Relaxed structures from a DFT study of these cases:
- an O vacancy with 2 N in place of 2 O beside it near the interface of amorphous Al2O3 on amorphous InGaZnO4
- an O vacancy near the interface of amorphous Al2O3 on amorphous InGaZnO4

They can include metastable forms and reference structures, such as a clean host or a free molecule. Learned potentials proposed many of the starting structures, and made any amorphous part.

A periodic cell (Al52Ga20In20N2O155Zn20, charge +4), relaxed in r2SCAN:
269
Lattice="11 0 0 0 11 0 0 0 25.6374" pbc="T T T"
O 7.591 9.503 0.204
O 0.304 9.937 0.232
Ga 8.328 3.722 0.289
In 2.605 3.94 0.511
Zn 6.974 0.28 0.65
O 5.703 7.212 0.64
Zn 3.595 0.53 0.666
Ga 5.723 5.319 1.035
O 9.035 5.303 1.009
In 9.431 9.104 0.989
In 10.987 6.158 1.132
In 3.602 7.516 1.089
O 1.429 7.735 1.145
O 5.904 3.234 1.183
O 3.877 5.367 1.397
Zn 10.95 2.927 1.627
O 0.433 1.005 1.746
O 3.153 2.179 1.69
O 9.055 2.653 1.656
O 3.282 9.911 1.714
Zn 1.418 9.639 1.858
O 0.933 4.482 2.164
O 5.804 0.281 2.323
O 8.769 10.619 2.416
Ga 5.68 2.108 2.547
O 9.563 7.56 2.481
O 6.397 5.638 2.823
Zn 8.409 5.816 2.792
Ga 10.323 0.371 3.032
O 4.253 7.757 3.114
Ga 2.796 2.041 3.465
Zn 8.729 2.883 3.529
O 0.287 9.754 3.475
In 4.119 9.937 3.608
O 0.921 6.744 3.697
Zn 4.87 4.776 3.8
O 7.034 2.027 3.888
O 4.549 2.735 3.9
Ga 10.594 8 3.948
Ga 1.233 4.91 3.954
In 7.321 10.868 3.963
O 9.274 4.598 4.168
Zn 2.754 7.157 4.175
In 5.984 7.402 4.274
O 1.586 3.05 4.358
O 2.812 0.488 4.481
O 10.011 1.476 4.477
O 3.121 5.249 4.535
O 5.884 9.514 4.579
O 7.871 7.066 5.006
O 2.761 8.863 5.082
Zn 1.352 10.171 5.074
Ga 5.803 2.595 5.443
O 6.117 4.425 5.395
Zn 0.093 2.919 5.619
O 8.445 10.132 5.589
In 8.241 5.156 5.84
O 10.543 8.207 5.758
O 0.754 4.937 5.882
O 4.991 6.934 6.107
In 2.706 4.094 6.302
O 6.921 1.451 6.374
In 9.569 0.582 6.453
Zn 2.822 1.006 6.626
O 4.201 2.478 6.55
In 8.583 8.277 6.639
Zn 0.226 6.587 6.707
O 0.552 10.758 6.739
In 3.689 8.31 6.858
O 9.752 2.635 7.03
O 1.491 2.524 7.13
O 4.164 10.473 7.091
Zn 5.617 5.459 7.205
O 9.355 6.342 7.377
O 7.358 4.56 7.648
O 1.608 7.727 7.643
In 6.34 10.886 7.634
O 7.013 8.9 7.893
Ga 0.64 9.309 7.888
O 3.904 4.6 8.002
In 7.893 2.611 8.125
O 8.387 0.494 8.335
Ga 4.268 2.695 8.495
In 0.135 3.008 8.734
O 5.993 2.063 8.792
O 10.007 9.04 8.764
O 3.158 1.226 8.948
O 4.017 8.415 8.931
Ga 3.707 10.36 8.928
Zn 8.468 5.478 8.969
O 5.825 6.107 9.266
O 1.826 9.9 9.256
O 9.185 3.629 9.6
In 6.094 8.149 9.57
Ga 4.285 5.266 9.749
Zn 2.18 7.817 9.72
O 5.421 10.535 9.712
Zn 1.534 0.648 10.02
O 10.723 1.306 9.992
O 1.492 3.977 10.008
In 9.281 10.8 10.064
O 4.314 3.472 10.335
O 8.346 6.842 10.318
Ga 9.901 7.847 10.264
Zn 5.898 1.479 10.544
O 0.499 7.013 10.498
O 3.248 6.412 10.731
Ga 2.702 3.126 11.203
O 7.863 0.997 11.285
In 9.311 2.663 11.544
O 9.637 9.288 11.451
O 5.734 8.607 11.642
O 2.201 1.423 11.66
In 0.997 5.375 11.68
O 3.057 9.145 11.711
Zn 4.52 10.335 11.714
Ga 4.219 7.5 11.912
Zn 7.638 5.965 11.977
O 5.317 0.949 12.257
O 10.923 3.627 12.312
O 7.941 4.082 12.486
O 2.675 4.324 12.588
O 5.703 6.29 12.676
Ga 6.944 0.253 12.752
O 10.093 1.056 12.936
Ga 0.984 1.212 13.007
O 8.35 7.439 13.231
Ga 9.668 8.789 13.255
Ga 2.167 9.007 13.345
Zn 4.066 5.296 13.368
O 3.281 7.247 13.477
Ga 6.583 8.057 13.468
O 0.477 8.185 13.531
O 0.304 5.594 13.739
N 6.888 9.889 13.896
O 1.555 10.717 13.905
Al 0.084 3.893 14.113
Al 7.933 4.008 14.206
O 0.993 2.393 14.387
O 6.765 2.451 14.47
Al 0.54 6.93 14.797
O 9.624 9.808 14.788
O 9.444 3.426 14.88
In 9.858 0.884 15.015
O 7.488 5.483 15.026
O 3.181 9.188 15.016
N 5.811 1.924 15.072
O 4.165 5.646 15.338
Al 3.713 7.505 15.304
O 5.742 7.541 15.257
Al 2.124 10.45 15.633
O 2.016 6.765 15.713
Al 7.172 10.065 15.656
O 3.128 3.428 15.812
Al 5.866 5.756 15.819
O 10.174 7.25 15.883
O 0.696 4.237 16.027
Al 1.527 2.517 16.121
Al 2.473 5.061 16.097
Al 8.556 6.539 16.183
O 8.158 0.362 16.259
O 2.421 1.023 16.279
O 8.065 8.466 16.33
Al 4.663 2.907 16.441
Al 9.973 8.988 16.382
O 0.646 9.72 16.382
O 10.737 1.852 16.646
O 5.753 9.74 16.735
Al 9.897 3.519 16.756
O 5.835 4.194 16.76
Al 6.412 8.101 17.041
O 9.007 5.083 17.14
O 8.135 2.786 17.307
O 6.89 6.38 17.308
O 4.145 7.699 17.308
O 2.901 10.191 17.642
Al 7.374 4.317 17.654
Al 7.993 1.136 17.844
O 2.623 5.244 17.849
Al 4.389 9.408 17.827
O 4.486 1.93 17.852
Al 2.788 1.085 18.13
O 1.703 2.618 18.071
Al 1.194 9.627 18.072
Al 2.876 6.908 18.358
O 10.229 9.104 18.377
O 10.429 3.51 18.535
O 1.49 7.975 18.532
O 6.591 0.474 18.662
Al 0.01 1.784 18.671
Al 1.288 4.316 18.695
O 1.013 0.217 18.824
O 9.435 0.811 18.799
O 0.229 5.747 18.841
O 6.771 8.422 18.773
Al 9.578 5.051 19.221
Al 10.828 7.429 19.226
O 7.566 4.794 19.34
Al 7.33 6.765 19.252
O 9.07 6.855 19.25
Al 5.255 1.512 19.459
O 4.645 9.379 19.63
Al 9.566 10.269 19.634
O 3.497 0.923 19.831
Al 6.467 9.946 19.841
O 3.558 6.746 19.965
O 0.559 1.92 20.447
O 6.09 2.822 20.429
O 1.966 4.268 20.379
O 6.03 6.385 20.394
O 8.098 10.11 20.508
Al 1.054 0.201 20.727
Al 6.209 4.623 20.836
Al 4.928 7.779 20.771
O 2.177 9.793 20.826
O 5.679 0.372 20.895
O 9.856 4.75 20.942
Al 3.859 10.517 20.939
O 0.213 7.495 20.953
O 10.556 10.31 21.042
Al 3.034 5.501 21.105
Al 1.366 3.016 21.503
O 6.273 8.8 21.48
O 4.452 4.573 21.658
Al 6.676 1.687 21.827
Al 0.137 5.814 21.83
Al 1.751 8.203 21.77
O 3.68 8.258 22.013
O 8.342 2.358 22.232
O 1.897 6.31 22.18
Al 7.671 9.631 22.163
O 7.268 4.864 22.314
Al 8.958 4.21 22.395
O 1.054 0.472 22.53
O 2.749 2.46 22.513
O 0.489 3.994 22.644
O 3.936 10.962 22.746
Al 4.192 3.375 22.94
Al 10.676 10.24 22.863
O 7.077 0.128 23.024
O 9.139 9.086 23
O 5.67 2.417 23.128
O 9.854 5.959 23.09
Al 2.524 0.855 23.31
O 0.845 8.871 23.265
O 5.084 6.461 23.6
Al 4.197 7.929 23.646
Al 6.636 5.772 23.708
Al 5.416 10.857 23.734
Al 9.329 7.467 23.77
Al 8.757 1.721 23.852
O 10.059 0.545 24.178
O 9.371 3.545 24.203
O 7.633 7.177 24.209
O 5.407 9.152 24.238
Al 0.153 3.96 24.34
O 4.103 3.488 24.708
O 2.891 8.087 24.795
O 2.191 0.547 24.971
Al 5.762 2.667 25.022
Al 1.101 8.419 25.006
O 6.718 4.613 25.093
O 5.24 0.832 25.228
O 7.554 1.972 25.168
O 1.069 5.173 25.209
O 10.332 7.677 25.221
Al 6.585 8.237 25.19
O 0.636 2.607 25.369
Al 0.485 0.769 25.497

A periodic cell (Al52Ga20In20N2O155Zn20), relaxed in r2SCAN:
269
Lattice="11 0 0 0 11 0 0 0 25.6374" pbc="T T T"
O 7.592 9.498 0.243
O 0.3 9.927 0.269
Ga 8.281 3.78 0.37
In 2.575 3.95 0.519
Zn 6.912 0.264 0.647
O 5.703 7.177 0.629
Zn 3.606 0.526 0.715
Ga 5.696 5.305 1.119
O 8.963 5.351 1.13
In 3.582 7.513 1.091
O 1.399 7.72 1.131
In 9.429 9.101 1.105
O 5.874 3.241 1.19
In 10.958 6.15 1.199
O 3.841 5.393 1.313
O 3.103 2.204 1.629
O 9.087 2.663 1.617
O 3.371 9.761 1.56
Zn 10.983 2.884 1.679
O 0.431 0.974 1.784
Zn 1.505 9.63 1.868
O 5.705 0.294 2.212
O 0.94 4.459 2.173
Ga 5.818 2.084 2.57
O 9.686 7.531 2.555
O 8.866 10.563 2.553
O 6.414 5.543 2.887
Zn 8.476 5.799 3.022
O 4.369 7.685 3.081
Ga 10.441 0.286 3.168
Ga 2.878 2.001 3.426
In 4.37 9.865 3.439
Zn 8.86 2.817 3.54
O 0.458 9.697 3.519
O 1.12 6.697 3.666
O 7.192 1.967 3.787
O 4.627 2.653 3.89
Zn 5.044 4.664 4.035
Ga 1.369 4.85 3.958
Ga 10.8 7.943 3.986
O 2.955 0.309 4.075
O 1.65 2.969 4.337
O 9.36 4.491 4.277
Zn 2.945 7.087 4.266
In 6.098 7.314 4.316
In 7.546 10.894 4.271
O 6.157 9.379 4.357
O 3.233 5.152 4.544
O 10.104 1.43 4.553
O 7.987 6.847 5.023
Zn 1.703 10.146 5.022
O 3.051 8.794 5.119
Ga 5.693 2.346 5.529
O 6.226 4.13 5.54
Zn 0.081 2.909 5.622
O 8.865 10.082 5.69
O 0.835 4.861 5.846
O 10.712 8.047 5.776
O 6.582 0.83 5.956
In 8.303 4.927 6.007
O 5.092 6.769 6.107
In 2.765 3.984 6.332
O 4.088 2.26 6.542
In 8.753 8.19 6.683
O 0.938 10.672 6.715
In 9.897 0.509 6.794
Zn 0.313 6.458 6.763
O 9.661 2.647 7.041
In 3.906 8.222 6.955
Zn 2.713 0.865 7.096
O 1.447 2.494 7.141
O 4.157 10.33 7.305
Zn 5.641 5.374 7.407
O 9.44 6.201 7.417
O 1.805 7.569 7.6
In 6.401 10.735 7.676
O 7.392 4.442 7.841
O 7.021 8.701 7.785
Ga 0.854 9.176 7.842
O 3.969 4.476 7.953
O 8.408 0.373 8.318
O 6.022 1.847 8.544
In 8.024 2.546 8.524
Ga 4.373 2.695 8.499
O 10.147 8.851 8.471
In 0.213 3.056 8.762
O 10.925 0.989 9.145
O 3.31 1.136 9.086
Zn 8.495 5.511 9.075
O 4.172 8.258 9.07
Ga 3.859 10.158 9.199
O 5.897 6.091 9.312
O 1.937 9.706 9.315
Zn 2.248 7.553 9.61
O 9.433 3.809 9.663
In 6.293 8.13 9.691
O 5.694 10.319 9.751
Zn 1.578 0.507 9.97
O 1.66 3.818 10.027
Ga 9.976 7.859 10.064
In 9.385 0.157 10.282
O 4.515 3.417 10.314
O 8.295 7.038 10.287
Zn 6.019 1.201 10.425
Ga 4.684 5.264 10.38
O 0.476 6.872 10.392
O 7.912 1.671 10.586
O 3.179 6.35 10.815
Ga 2.915 2.906 11.156
O 9.705 9.32 11.206
O 2.131 1.319 11.601
In 1.226 5.246 11.605
In 9.082 2.983 11.712
O 3.289 9.325 11.782
O 5.069 1.258 12.031
O 5.809 8.45 12.019
O 5.386 5.828 12.108
Zn 7.45 6.389 12.14
Ga 4.2 7.429 12.056
O 10.142 0.936 12.16
O 10.918 3.603 12.31
O 2.847 4.091 12.549
O 7.986 4.591 12.519
Zn 4.687 10.419 12.511
Ga 0.816 1.23 12.856
Ga 9.72 8.984 13.008
Ga 2.181 9.087 13.248
Zn 4.549 4.448 13.332
O 8.16 7.949 13.293
O 0.441 8.268 13.379
Ga 6.175 1.557 13.478
O 3.12 7.368 13.509
O 8.005 2.089 13.565
O 0.556 5.552 13.621
Ga 6.571 8.829 13.794
O 1.425 10.74 13.814
Al 7.616 3.953 14.136
Al 10.963 3.957 14.088
N 5.981 10.649 14.114
N 5.784 3.27 14.288
O 0.584 2.256 14.373
O 9.502 10.07 14.491
Al 0.605 6.955 14.579
In 9.344 1.145 14.879
O 9.331 3.774 14.915
O 7.355 5.563 15.067
O 3.003 9.241 15.088
O 4.107 5.736 15.327
Al 3.559 7.53 15.302
O 5.713 7.755 15.256
O 10.134 7.241 15.494
Al 1.817 10.432 15.541
O 3.032 3.392 15.741
O 1.898 6.77 15.731
Al 6 0.135 15.93
Al 4.801 3.055 15.871
Al 5.766 5.891 15.889
Al 9.794 8.995 15.881
Al 1.378 2.519 16.044
O 0.631 4.225 15.975
Al 2.447 5.06 16.024
Al 8.572 6.532 16.01
O 7.777 0.416 16.244
O 2.141 0.961 16.272
O 8.207 8.332 16.348
O 0.366 9.688 16.368
O 5.063 1.476 16.524
O 10.473 1.899 16.631
Al 9.777 3.634 16.71
O 5.655 4.297 16.886
O 5.501 9.772 16.924
Al 6.557 8.337 16.96
O 8.931 5.23 17.202
O 8.042 2.908 17.301
O 3.893 7.663 17.292
O 6.7 6.519 17.384
Al 7.248 4.439 17.622
O 2.642 10.127 17.709
Al 7.916 1.236 17.79
O 2.472 5.206 17.813
Al 4.116 9.301 17.864
O 1.57 2.593 18.029
Al 2.433 0.935 18.061
Al 0.899 9.58 18.081
Al 2.681 6.866 18.325
O 10.342 3.58 18.519
Al 10.848 1.831 18.608
O 1.345 7.965 18.575
O 6.54 0.569 18.689
Al 1.159 4.318 18.675
O 10.194 9.142 18.698
O 0.844 0.242 18.834
O 9.297 0.869 18.829
O 6.829 8.572 18.756
O 0.141 5.783 18.968
Al 7.232 6.856 19.182
O 7.473 4.823 19.344
Al 9.466 5.098 19.256
Al 10.699 7.482 19.34
O 3.618 1.033 19.44
O 8.963 6.875 19.412
Al 5.328 1.528 19.533
O 4.548 9.373 19.644
Al 9.435 10.349 19.721
Al 6.387 9.961 19.831
O 3.441 6.758 19.936
O 0.475 1.964 20.433
O 1.902 4.252 20.356
O 5.947 6.449 20.356
O 6.088 2.838 20.464
O 7.96 10.254 20.591
Al 0.886 0.256 20.777
Al 6.184 4.688 20.802
Al 4.812 7.794 20.758
O 2.115 9.947 20.835
O 5.546 0.397 20.914
Al 3.803 10.595 20.879
O 9.792 4.725 20.977
Al 2.96 5.497 21.064
O 0.137 7.542 21.059
O 10.403 10.415 21.154
Al 1.3 3.035 21.503
O 6.176 8.82 21.475
O 4.399 4.582 21.602
Al 0.073 5.82 21.845
Al 1.683 8.226 21.817
Al 6.658 1.69 21.901
O 3.574 8.267 22.016
O 1.84 6.292 22.173
Al 7.57 9.635 22.195
O 8.311 2.364 22.308
O 7.21 4.895 22.313
Al 8.896 4.242 22.438
O 2.727 2.456 22.457
O 0.96 0.552 22.577
O 0.455 3.998 22.676
O 3.857 10.974 22.721
Al 4.153 3.406 22.916
Al 10.587 10.285 22.945
O 6.95 0.124 23.025
O 9.05 9.106 23.034
O 5.638 2.475 23.126
O 9.786 5.975 23.104
Al 2.464 0.877 23.326
O 0.79 8.926 23.298
O 5.024 6.447 23.535
Al 4.141 7.91 23.64
Al 6.576 5.78 23.729
Al 5.316 10.836 23.739
Al 9.272 7.486 23.8
Al 8.761 1.79 23.945
O 7.57 7.191 24.203
O 10.002 0.551 24.254
O 9.334 3.586 24.25
O 5.358 9.133 24.253
Al 0.122 3.949 24.375
O 4.051 3.506 24.677
O 2.827 8.039 24.762
O 2.178 0.538 24.987
Al 5.717 2.687 25.028
Al 1.055 8.412 25.039
O 6.69 4.62 25.101
O 5.18 0.855 25.18
O 7.503 1.976 25.193
O 1.004 5.177 25.233
O 10.273 7.691 25.245
Al 6.565 8.249 25.228
O 0.609 2.583 25.37
Al 0.482 0.753 25.561

A periodic cell (Al52Ga20In20N2O155Zn20), relaxed in r2SCAN:
269
Lattice="11 0 0 0 11 0 0 0 25.6374" pbc="T T T"
O 7.596 9.503 0.236
Ga 8.289 3.747 0.33
O 0.289 9.932 0.26
In 2.579 3.943 0.504
Zn 6.893 0.263 0.611
O 5.717 7.191 0.648
Zn 3.614 0.515 0.683
Ga 5.702 5.305 1.1
O 8.981 5.317 1.1
In 3.586 7.512 1.082
O 1.395 7.717 1.126
In 9.424 9.093 1.104
O 5.882 3.234 1.175
In 10.96 6.142 1.175
O 3.846 5.391 1.307
O 3.103 2.192 1.615
O 9.064 2.643 1.616
O 3.359 9.758 1.556
Zn 10.961 2.88 1.659
O 0.425 0.969 1.776
Zn 1.492 9.631 1.857
O 5.672 0.289 2.172
O 0.933 4.445 2.17
Ga 5.804 2.072 2.549
O 9.672 7.51 2.553
O 8.865 10.534 2.584
O 6.413 5.542 2.884
Zn 8.47 5.765 2.976
O 4.362 7.685 3.089
Ga 10.44 0.284 3.162
Ga 2.871 1.98 3.408
In 4.372 9.867 3.421
Zn 8.831 2.798 3.534
O 0.451 9.685 3.521
O 1.105 6.682 3.674
O 7.16 1.936 3.796
O 4.618 2.639 3.879
Zn 5.037 4.652 4.022
Ga 1.362 4.832 3.951
Ga 10.783 7.93 3.986
O 2.949 0.295 4.085
O 1.659 2.948 4.346
O 9.313 4.48 4.269
Zn 2.927 7.082 4.252
In 6.09 7.311 4.321
In 7.563 10.878 4.309
O 6.147 9.385 4.369
O 3.227 5.146 4.542
O 10.084 1.418 4.557
Zn 1.69 10.127 5.022
O 7.97 6.865 5.057
O 3.038 8.776 5.137
Ga 5.705 2.319 5.505
O 6.211 4.111 5.533
Zn 0.07 2.874 5.625
O 8.86 10.063 5.744
O 0.818 4.823 5.837
O 10.709 8.031 5.784
O 6.626 0.838 6.007
In 8.256 4.934 5.992
O 5.114 6.749 6.139
In 2.759 3.937 6.304
O 4.093 2.214 6.529
Zn 0.304 6.423 6.744
In 8.748 8.166 6.709
O 0.938 10.642 6.737
In 9.892 0.476 6.85
In 3.899 8.192 6.954
Zn 2.715 0.83 7.085
O 9.666 2.606 7.077
O 1.44 2.465 7.156
O 4.188 10.296 7.325
O 9.433 6.173 7.418
Zn 5.614 5.348 7.453
O 1.798 7.523 7.611
In 6.397 10.721 7.719
O 7.375 4.428 7.843
O 7.025 8.69 7.841
Ga 0.847 9.126 7.84
O 3.946 4.43 7.942
O 8.397 0.353 8.378
In 8.007 2.527 8.53
Ga 4.351 2.659 8.484
O 10.145 8.825 8.496
O 6.007 1.822 8.577
In 0.196 3.041 8.772
O 3.294 1.104 9.073
Zn 8.501 5.493 9.069
O 4.17 8.212 9.07
O 10.894 0.981 9.21
Ga 3.85 10.115 9.207
O 1.938 9.669 9.313
O 5.887 6.018 9.405
Zn 2.256 7.507 9.616
O 9.402 3.787 9.679
In 6.271 8.073 9.704
O 5.649 10.299 9.847
Zn 1.573 0.473 9.941
O 1.621 3.815 10.056
Ga 9.967 7.859 10.102
O 4.49 3.349 10.326
O 8.299 6.999 10.315
In 9.36 0.164 10.359
O 0.477 6.885 10.432
Zn 5.98 1.239 10.461
Ga 4.694 5.181 10.493
O 7.887 1.663 10.631
O 3.169 6.29 10.834
Ga 2.874 2.895 11.157
O 9.681 9.32 11.257
O 2.107 1.295 11.577
In 1.213 5.256 11.637
In 9.021 3.007 11.741
O 3.308 9.256 11.782
O 5.811 8.315 12.012
O 5.058 1.227 12.096
Zn 7.43 6.306 12.135
Ga 4.168 7.329 12.099
O 5.315 5.708 12.239
O 10.12 0.957 12.295
O 10.817 3.717 12.323
Zn 4.789 10.326 12.347
O 2.82 4.038 12.581
O 7.829 4.506 12.588
Ga 0.856 1.201 12.879
Ga 9.721 8.96 13.064
O 8.196 7.848 13.303
Ga 2.205 9.091 13.265
O 0.448 8.281 13.411
O 3.086 7.349 13.54
Ga 6.129 1.514 13.552
O 7.938 2.074 13.604
Zn 4.446 4.318 13.555
O 0.597 5.581 13.68
Ga 6.586 8.662 13.754
O 1.469 10.742 13.836
N 6.099 10.524 14.009
Al 10.938 4 14.1
Al 7.564 3.873 14.24
O 0.582 2.296 14.341
O 9.497 10.059 14.536
N 5.696 3.079 14.597
Al 0.59 6.994 14.632
In 9.466 1.177 14.766
O 9.312 3.75 14.921
O 7.323 5.519 15.108
O 3.077 9.264 15.072
O 4.091 5.731 15.334
Al 3.566 7.541 15.312
O 5.707 7.723 15.262
O 10.117 7.276 15.563
Al 1.912 10.466 15.577
O 2.973 3.454 15.73
O 1.895 6.831 15.778
Al 6.389 10.778 15.751
Al 5.746 5.883 15.921
Al 1.335 2.541 16.048
O 0.591 4.263 15.978
Al 2.381 5.103 16.032
Al 8.534 6.558 16.043
Al 9.819 9.036 15.979
O 7.877 0.489 16.225
O 2.218 1.042 16.197
Al 4.654 3.093 16.23
O 8.152 8.408 16.314
O 0.437 9.721 16.343
O 10.504 1.919 16.602
Al 9.778 3.642 16.723
O 5.536 9.808 16.876
O 5.627 4.384 17.002
Al 6.532 8.297 17.006
O 8.941 5.241 17.204
O 8.016 2.935 17.298
O 3.949 7.696 17.29
O 6.764 6.531 17.381
O 4.452 1.937 17.602
O 2.719 10.241 17.633
Al 7.26 4.476 17.661
Al 7.941 1.273 17.816
O 2.487 5.24 17.809
Al 4.141 9.345 17.86
Al 2.723 1.14 17.987
O 1.584 2.636 18.01
Al 0.968 9.663 18.06
Al 2.705 6.902 18.321
O 10.355 3.594 18.515
O 6.539 0.578 18.616
Al 10.916 1.839 18.619
O 1.397 8.038 18.553
O 10.199 9.166 18.58
Al 1.171 4.348 18.673
O 0.865 0.259 18.83
O 9.33 0.904 18.811
O 6.792 8.583 18.761
O 0.159 5.827 18.902
Al 9.493 5.139 19.237
Al 7.259 6.884 19.226
Al 5.191 1.614 19.315
Al 10.735 7.525 19.295
O 7.508 4.876 19.365
O 8.992 6.927 19.383
O 4.551 9.412 19.622
O 3.461 1.015 19.683
Al 9.486 10.368 19.672
Al 6.392 10.043 19.812
O 3.452 6.785 19.925
O 0.484 1.983 20.428
O 6.024 2.886 20.364
O 1.903 4.289 20.35
O 5.949 6.477 20.361
O 8.002 10.246 20.53
Al 0.951 0.261 20.721
Al 4.826 7.84 20.747
O 5.578 0.455 20.822
Al 6.163 4.701 20.788
O 2.125 9.89 20.846
Al 3.795 10.65 20.863
O 9.812 4.768 20.952
O 0.162 7.556 21.016
Al 2.963 5.535 21.066
O 10.45 10.413 21.104
Al 1.312 3.05 21.491
O 6.185 8.869 21.459
O 4.395 4.624 21.615
Al 6.606 1.736 21.776
Al 0.082 5.848 21.839
Al 1.702 8.254 21.792
O 3.601 8.247 22.021
Al 7.601 9.667 22.147
O 8.283 2.388 22.228
O 1.84 6.316 22.176
O 7.211 4.912 22.292
Al 8.897 4.246 22.394
O 0.995 0.548 22.538
O 2.719 2.491 22.478
O 0.449 4.011 22.657
O 3.883 10.998 22.698
Al 4.154 3.429 22.907
Al 10.616 10.295 22.895
O 6.982 0.155 22.982
O 9.065 9.115 22.997
O 5.64 2.494 23.08
O 9.793 5.995 23.09
Al 2.482 0.891 23.309
O 0.792 8.926 23.288
O 5.037 6.453 23.593
Al 4.151 7.916 23.645
Al 6.593 5.784 23.721
Al 5.348 10.847 23.695
Al 9.278 7.505 23.782
Al 8.715 1.76 23.855
O 10.001 0.559 24.193
O 9.322 3.57 24.202
O 7.583 7.197 24.201
O 5.368 9.149 24.245
Al 0.109 3.94 24.351
O 4.066 3.511 24.672
O 2.832 8.052 24.764
O 2.174 0.543 24.969
Al 5.725 2.692 24.995
Al 1.054 8.419 25.025
O 5.188 0.86 25.143
O 6.698 4.619 25.091
O 7.505 1.976 25.156
O 1.004 5.158 25.222
O 10.272 7.696 25.24
Al 6.566 8.251 25.216
O 0.589 2.58 25.362
Al 0.472 0.753 25.533
